Relaxed point defects in Ir19Al16Si26 (I4/mmm)

Each is one defect in a periodic cell, named by the atoms that it adds and removes. Nearby atoms may have rearranged, and its site needn't be the most stable one. Unless it was free, the lattice is the bulk crystal's, which may come from another functional.

One Ir vacancy (Al16Ir18Si26), relaxed in r2SCAN:
60
Lattice="-8.522 0 0 4.261 4.261 12.6493 17.044 17.044 25.2986" pbc="T T T"
Ir -5.674 0 0
Ir -2.848 0 0
Al 0 2.131 4.212
Si -2.864 2.864 5.642
Si 2.864 2.864 5.642
Si 0 4.261 6.325
Ir 4.261 4.261 7.057
Ir 0 2.846 8.372
Al -2.13 4.261 8.437
Al 2.13 4.261 8.437
Ir 4.261 4.261 9.869
Al 0 4.261 10.507
Si 2.859 5.663 11.278
Si 5.663 5.663 11.278
Al 0 6.394 12.649
Ir 4.261 7.109 12.649
Al 2.128 8.522 12.649
Al 6.394 8.522 12.649
Si 2.859 5.663 14.021
Si 5.663 5.663 14.021
Ir 8.522 8.522 14.076
Al 4.261 8.522 14.791
Si 1.396 7.126 15.513
Si 7.126 7.126 15.513
Si 7.126 9.918 15.513
Si 9.918 9.918 15.513
Ir 2.846 8.522 16.926
Ir 5.676 8.522 16.926
Al 4.261 10.652 16.862
Ir 8.522 11.368 16.926
Si 7.125 9.919 18.291
Si 9.919 9.919 18.291
Si 8.522 12.783 18.974
Si 5.658 11.386 19.657
Si 11.386 11.386 19.657
Ir 4.261 9.937 21.022
Ir 7.107 12.783 21.022
Ir 9.937 12.783 21.022
Al 8.522 10.653 21.086
Si 5.657 11.387 22.435
Si 11.387 11.387 22.435
Si 11.387 14.179 22.435
Si 14.179 14.179 22.435
Al 8.522 12.783 23.157
Ir 12.783 12.783 23.872
Si 9.924 15.642 23.927
Si 15.642 15.642 23.927
Ir 8.522 14.196 25.299
Al 12.783 14.911 25.299
Si 9.924 15.642 26.67
Si 15.642 15.642 26.67
Al 12.783 17.044 27.44
Ir 17.044 17.044 28.079
Al 10.653 17.044 29.511
Al 14.913 17.044 29.511
Ir 12.783 18.459 29.575
Ir 17.044 17.044 30.891
Si 15.647 18.441 32.306
Si 18.441 18.441 32.306
Al 12.783 19.174 33.736
